Relaxed structures: Al0.0625Ga0.9375As0.4375Sb0.5625/In0.4375Al0.0625Ga0.5As0.875Sb0.125 on InP(001)

Each layer is strained to the substrate's lattice, and an alloy is one quasirandom cell.

Bulk In0.4375Al0.0625Ga0.5As0.875Sb0.125, strained in its (001) plane (1 Al, 14 As, 8 Ga, 7 In and 2 Sb atoms), relaxed in r2SCAN+rVV10:
32
Lattice="8.3226 0 0 0 8.3226 0 0 0 11.8126" pbc="T T T"
In 0.03 4.201 0.711
Ga 4.142 4.216 0.692
In 0.041 8.286 0.684
Al 4.124 8.275 0.68
As 6.128 4.181 2.076
As 6.135 8.295 2.09
As 2.207 4.279 2.2
As 2.194 8.189 2.217
In 2.226 2.083 3.641
In 6.095 2.099 3.607
Ga 2.149 6.219 3.722
In 6.2 6.211 3.695
As 0.102 6.121 5.117
Sb 8.306 2.181 5.219
As 4.083 6.228 5.255
As 4.18 2.091 5.372
Ga 4.202 8.285 6.633
Ga 4.142 4.2 6.704
In 8.255 8.191 6.683
Ga 0.039 4.275 6.758
As 6.226 4.286 8.066
Sb 2.179 0.005 8.248
As 2.114 4.189 8.171
As 6.114 8.209 8.152
In 6.184 2.11 9.578
Ga 6.167 6.22 9.583
Ga 2.129 2.202 9.658
Ga 2.132 6.147 9.661
As 8.3 6.226 10.879
As 0.087 2.101 10.991
As 4.164 6.217 11.072
As 4.064 2.112 11.186

A superlattice of the two layers (4 Al, 32 As, 32 Ga, 12 In and 16 Sb atoms), relaxed in r2SCAN:
96
Lattice="8.3226 0 0 0 8.3226 0 0 0 35.5117" pbc="T T T"
Ga 4.129 4.221 0.73
Ga 0.022 4.291 0.787
Ga 4.05 8.275 0.8
Ga 0.124 8.225 0.856
Sb 6.216 4.225 2.308
As 2.109 8.278 2.319
Sb 6.227 8.269 2.265
Sb 2.098 4.193 2.352
Al 2.171 1.95 3.752
Ga 6.154 2.057 3.779
Ga 2.1 6.347 3.854
Ga 6.222 6.279 3.925
As 4.155 2.025 5.216
As 0.011 6.309 5.241
Sb 8.319 2.043 5.255
As 4.148 6.289 5.266
Ga 4.151 4.152 6.523
Ga 0.006 4.287 6.615
Ga 4.164 8.32 6.698
Ga 8.313 8.227 6.789
Sb 2.106 4.186 8.124
Sb 6.213 4.189 8.133
As 2.103 8.286 8.113
As 6.213 8.282 8.124
Ga 2.076 1.971 9.519
Ga 6.247 1.957 9.545
Ga 2.17 6.341 9.624
Ga 6.139 6.356 9.649
Sb 0.016 2.017 11.116
Sb 4.148 2.035 11.085
Sb 0.006 6.297 11.132
As 4.143 6.313 11.081
Ga 4.163 4.284 12.455
Ga 8.318 4.151 12.618
Ga 4.09 8.221 12.621
Ga 0.104 0.001 12.781
Sb 2.144 4.175 14.094
Sb 6.178 4.181 14.124
As 2.157 8.28 14.146
Sb 6.197 8.301 14.173
Al 2.252 1.97 15.56
Ga 2.116 6.307 15.633
Ga 6.057 2.084 15.694
Ga 6.22 6.235 15.746
Sb 0.029 2.061 16.958
As 0.035 6.262 16.981
As 4.135 6.265 17.101
As 4.099 2.052 17.196
Ga 4.107 4.215 18.49
In 0.072 4.245 18.617
Al 4.146 8.266 18.572
In 0.029 8.239 18.671
As 6.107 4.196 19.892
As 6.115 8.27 20.024
As 2.242 4.265 20.087
As 2.223 8.182 20.119
In 2.236 2.073 21.534
In 6.091 2.125 21.459
Ga 2.182 6.207 21.609
In 6.183 6.173 21.589
As 0.11 6.11 22.978
Sb 8.299 2.187 23.081
As 4.196 2.093 23.25
As 4.088 6.216 23.161
In 8.259 8.188 24.54
Ga 4.21 8.288 24.516
Ga 4.148 4.188 24.591
Ga 0.048 4.274 24.626
As 6.235 4.28 25.932
As 2.116 4.184 26.042
As 6.124 8.207 26.022
Sb 2.18 0.007 26.125
In 6.188 2.11 27.442
Ga 6.172 6.213 27.442
Ga 2.131 2.211 27.535
Ga 2.133 6.138 27.531
As 8.295 6.216 28.738
As 0.082 2.117 28.851
As 4.175 6.205 28.933
As 4.073 2.129 29.056
In 0.042 8.292 30.323
Al 4.124 8.276 30.322
Ga 4.161 4.224 30.405
In 8.318 4.204 30.398
As 6.135 8.305 31.711
As 6.136 4.182 31.84
As 2.19 8.193 31.835
As 2.179 4.296 31.86
In 6.103 2.036 33.314
In 2.2 2.081 33.252
Ga 2.115 6.247 33.36
In 6.227 6.291 33.382
As 0.118 6.28 34.841
Sb 0.017 2.072 34.911
As 4.056 6.271 34.861
As 4.122 2.066 35
